Relaxed structures from a DFT study of the reaction As (adatom) + Si (top layer) → As (top layer) + Si (adatom) (an adatom's exchange into the top layer) on clean Si(001)-2×1

They can include metastable forms and reference structures, such as a clean host or a free molecule. Learned potentials proposed many of the starting structures, and made any amorphous part.

A slab (AsH32Si112, net moment 1 μB), relaxed in r2SCAN+rVV10 with the first 64 atoms held:
145
Lattice="15.3748 0 0 0 15.3748 0 0 0 22.5" pbc="T T F"
H 1.922 0.789 6
H 5.766 0.789 6
H 9.609 0.789 6
H 13.453 0.789 6
H 1.922 3.055 6
H 5.766 3.055 6
H 9.609 3.055 6
H 13.453 3.055 6
H 1.922 4.633 6
H 5.766 4.633 6
H 9.609 4.633 6
H 13.453 4.633 6
H 1.922 6.899 6
H 5.766 6.899 6
H 9.609 6.899 6
H 13.453 6.899 6
H 1.922 8.476 6
H 5.766 8.476 6
H 9.609 8.476 6
H 13.453 8.476 6
H 1.922 10.742 6
H 5.766 10.742 6
H 9.609 10.742 6
H 13.453 10.742 6
H 1.922 12.32 6
H 5.766 12.32 6
H 9.609 12.32 6
H 13.453 12.32 6
H 1.922 14.586 6
H 5.766 14.586 6
H 9.609 14.586 6
H 13.453 14.586 6
Si 1.922 1.922 6.968
Si 5.766 1.922 6.968
Si 9.609 1.922 6.968
Si 13.453 1.922 6.968
Si 1.922 5.766 6.968
Si 5.766 5.766 6.968
Si 9.609 5.766 6.968
Si 13.453 5.766 6.968
Si 1.922 9.609 6.968
Si 5.766 9.609 6.968
Si 9.609 9.609 6.968
Si 13.453 9.609 6.968
Si 1.922 13.453 6.968
Si 5.766 13.453 6.968
Si 9.609 13.453 6.968
Si 13.453 13.453 6.968
Si 0 1.922 8.327
Si 3.844 1.922 8.327
Si 7.687 1.922 8.327
Si 11.531 1.922 8.327
Si 0 5.766 8.327
Si 3.844 5.766 8.327
Si 7.687 5.766 8.327
Si 11.531 5.766 8.327
Si 0 9.609 8.327
Si 3.844 9.609 8.327
Si 7.687 9.609 8.327
Si 11.531 9.609 8.327
Si 0 13.453 8.327
Si 3.844 13.453 8.327
Si 7.687 13.453 8.327
Si 11.531 13.453 8.327
Si 7.633 -0.002 9.679
Si 7.664 3.843 9.687
Si 11.597 3.847 9.686
Si 15.36 3.848 9.695
Si 3.873 3.85 9.707
Si 3.87 7.686 9.68
Si 7.634 7.688 9.674
Si 11.538 7.677 9.669
Si 15.334 7.686 9.685
Si 3.896 11.532 9.68
Si 7.671 11.533 9.678
Si 11.566 11.541 9.657
Si 15.345 11.531 9.665
Si 3.855 15.369 9.696
Si 11.568 15.37 9.699
Si 15.335 15.372 9.699
Si 9.638 3.842 10.938
Si 9.583 7.686 10.941
Si 1.927 11.537 10.925
Si 9.634 11.532 10.941
Si 9.587 15.372 10.94
Si 1.92 3.866 11.008
Si 1.92 7.681 10.956
Si 1.903 15.363 10.994
Si 5.782 3.843 11.143
Si 5.755 7.691 11.125
Si 13.418 7.656 11.096
Si 5.796 11.539 11.124
Si 13.446 11.556 11.078
Si 5.748 15.371 11.135
Si 13.484 3.852 11.153
Si 13.456 15.358 11.171
Si 1.982 9.621 12.231
Si 1.917 1.921 12.309
Si 9.613 1.92 12.265
Si 1.902 5.805 12.343
Si 9.617 5.762 12.266
Si 9.626 9.609 12.266
Si 1.9 13.415 12.295
Si 9.613 13.452 12.27
Si 13.383 9.614 12.398
Si 5.781 1.915 12.547
Si 5.797 5.775 12.536
Si 5.81 9.62 12.52
Si 5.779 13.448 12.544
Si 13.449 1.925 12.559
Si 13.461 5.782 12.573
Si 13.468 13.411 12.575
Si 0.04 9.612 13.546
Si 3.773 9.674 13.725
Si 7.804 1.814 13.802
Si 0.096 1.92 13.815
Si 3.755 1.907 13.793
Si 11.422 2.029 13.804
Si 11.427 5.655 13.802
Si 3.78 5.801 13.788
Si 7.81 5.883 13.805
Si 7.815 9.508 13.796
Si 11.454 9.716 13.792
Si 11.43 13.331 13.807
Si 3.729 13.376 13.753
Si 7.8 13.56 13.808
Si 0.093 5.884 13.885
Si 0.125 13.323 13.864
Si 8.68 3.848 14.536
Si 10.563 7.693 14.529
Si 8.698 11.535 14.534
Si 10.551 15.366 14.537
Si 0.778 3.881 14.905
Si 3.092 3.862 14.891
Si 3.174 7.755 14.906
Si 0.782 15.328 14.895
Si 3.092 15.325 14.885
Si 0.811 7.861 15.022
Si 0.898 11.358 14.996
As 3.328 11.507 15.205
Si 8.327 0 15.262
Si 10.903 3.843 15.263
Si 8.338 7.699 15.262
Si 10.925 11.518 15.265
Si 14.942 9.657 15.914
